Li2VTe2 (P-4m2)

This crystal was built from Li2VSe2 (P-4m2; itself a randomly generated crystal) by replacing Se by Te.

VASP relaxed the cell in PBE, with PBE PAW potentials (Li_sv, V_sv, Te), a 520 eV cutoff, Gaussian smearing of 0.1 eV. That geometry also served for r2SCAN (GPAW). A copy was also relaxed with the machine-learned potential PET-OMat-S.

Computing times, on virtual CPUs of a shared server
Method | k-points | One run
PBE (VASP) | 9×9×6 | not given
r2SCAN (GPAW) | 9×9×6 | 2.1 min on 6 CPUs
PET-OMat-S | n/a | under 1 s on 1 CPU
One run is the wall time to compute the 5-atom cell from scratch, at fixed geometry with those k-points, plus any analysis of its bands, orbitals and charges, which differs between methods.

The density of states is a broadened average over interpolated bands, and can be 20% or more from the value at the Fermi level itself. Bulk Li2VTe2 was computed with parallel spins. At its relaxed geometry under PBE, the lower of two antiparallel starts ends within 15 meV per magnetic atom, so the true order is left open.

Property | Method and value
Formation energy (eV/atom) | PBE gives −0.547, PET-OMat-S gives −0.569
Spin moment per atom (μB) | PBE gives 0.60, r2SCAN gives 0.60
Volume per atom (Å³) | PBE gives 26.71, PET-OMat-S gives 26.69
Bulk modulus (GPa) | PET-OMat-S gives 24
Density of states at E_F (states/eV per atom) | PBE gives 0.49, r2SCAN gives 0.33

It has no band gap in PBE, and the states at the Fermi level are mainly V d.

At 0 K, PET-OMat-S finds no imaginary vibration in a supercell of 40 atoms.

The crystal is tetragonal (P-4m2). Its primitive cell in JSON:
{"lattice_angstrom": [[4.5201, 0.0, 0.0], [0.0, 4.5201, 0.0], [0.0, 0.0, 6.5378]], "species": ["Li", "Li", "V", "Te", "Te"], "fractional": [[0.0, 0.0, 0.5], [0.0, 0.0, 0.0], [0.5, 0.5, 0.5], [0.5, 0.0, 0.739], [0.0, 0.5, 0.261]]}